Relaxed crystal structures

Zr3O (R-3), relaxed in r2SCAN:
{"group": "R-3", "cell": {"a": 5.68, "c": 15.49}, "sites": [["Zr", "18f", 0.3337, 0.3269, 0.0811], ["O", "6c", 0, 0, 0.1665]]}

Zr3O (C2/m), relaxed in r2SCAN:
{"group": "C2/m", "cell": {"a": 5.618, "b": 9.647, "c": 5.624, "beta": 109.91}, "sites": [["Zr", "4i", 0.2502, 0, 0.2584], ["Zr", "8j", 0.2534, 0.3336, 0.2499], ["O", "4g", 0, 0.166, 0]]}

Zr3O (P63/mmc), relaxed in r2SCAN:
{"group": "P6_3/mmc", "cell": {"a": 3.262, "c": 15.699}, "sites": [["Zr", "4f", "1/3", "2/3", 0.086], ["Zr", "2d", "1/3", "2/3", 0.75], ["O", "2a", 0, 0, 0]]}

Zr3O (Pnna), relaxed in r2SCAN:
{"group": "Pnna", "cell": {"a": 5.664, "b": 5.194, "c": 9.841}, "sites": [["Zr", "4d", 0.9066, 0.25, 0.25], ["Zr", "8e", 0.921, 0.2538, 0.9186], ["O", "4c", 0.25, 0, 0.9185]]}

Zr3O (P63/mcm), relaxed in r2SCAN:
{"group": "P6_3/mcm", "cell": {"a": 5.673, "c": 5.259}, "sites": [["Zr", "6g", 0.3263, 0, 0.25], ["O", "2b", 0, 0, 0]]}

Zr3O (C2/m), relaxed in r2SCAN:
{"group": "C2/m", "cell": {"a": 11.859, "b": 3.247, "c": 7.683, "beta": 102.98}, "sites": [["Zr", "4i", 0.4717, 0, 0.193], ["Zr", "4i", 0.1345, 0, 0.5176], ["Zr", "4i", 0.8056, 0, 0.8604], ["O", "2a", 0, 0, 0], ["O", "2d", 0, 0.5, 0.5]]}

Zr3O (P6222), relaxed in r2SCAN:
{"group": "P6_222", "cell": {"a": 5.068, "c": 9.693}, "sites": [["Zr", "3a", 0, 0, 0], ["Zr", "6j", 0.3363, 0.6726, 0.5], ["O", "3c", 0.5, 0, 0]]}

Zr3O (Cccm), relaxed in r2SCAN:
{"group": "Cccm", "cell": {"a": 5.182, "b": 8.556, "c": 6.454}, "sites": [["Zr", "4c", 0, 0, 0], ["Zr", "8h", 0, 0.3359, 0.25], ["O", "4e", 0.25, 0.25, 0]]}

Zr3O (P6222), relaxed in PBEsol:
{"group": "P6_222", "cell": {"a": 5.015, "c": 9.604}, "sites": [["Zr", "3a", 0, 0, 0], ["Zr", "6j", 0.3363, 0.6726, 0.5], ["O", "3c", 0.5, 0, 0]]}

Zr3O (R-3m), relaxed in PBEsol:
{"group": "R-3m", "cell": {"a": 8.741, "c": 9.562}, "sites": [["Zr", "3a", 0, 0, 0], ["Zr", "6c", 0, 0, 0.3333], ["Zr", "18g", 0.3353, 0, 0.5], ["O", "9e", 0.5, 0, 0]]}

Zr3O (Imma), relaxed in r2SCAN:
{"group": "Imma", "cell": {"a": 6.438, "b": 8.632, "c": 5.181}, "sites": [["Zr", "4e", 0, 0.25, 0.2291], ["Zr", "8g", 0.25, 0.5853, 0.25], ["O", "4a", 0, 0, 0]]}

Zr3O (Cmc21), relaxed in PBEsol:
{"group": "Cmc2_1", "cell": {"a": 3.214, "b": 16.941, "c": 5.126}, "sites": [["Zr", "4a", 0, 0.5545, 0.25], ["Zr", "4a", 0, 0.2223, 0.2508], ["Zr", "4a", 0, 0.8862, 0.2531], ["O", "4a", 0, 0.334, -0.0028]]}

Zr3O (P6/mmm), relaxed in PBEsol:
{"group": "P6/mmm", "cell": {"a": 8.738, "c": 3.186}, "sites": [["Zr", "1a", 0, 0, 0], ["Zr", "2c", "1/3", "2/3", 0], ["Zr", "6k", 0.3284, 0, 0.5], ["O", "3f", 0.5, 0, 0]]}

Zr3O (R-3m), relaxed in r2SCAN:
{"group": "R-3m", "cell": {"a": 8.836, "c": 9.643}, "sites": [["Zr", "3a", 0, 0, 0], ["Zr", "6c", 0, 0, 0.3329], ["Zr", "18g", 0.3351, 0, 0.5], ["O", "9e", 0.5, 0, 0]]}
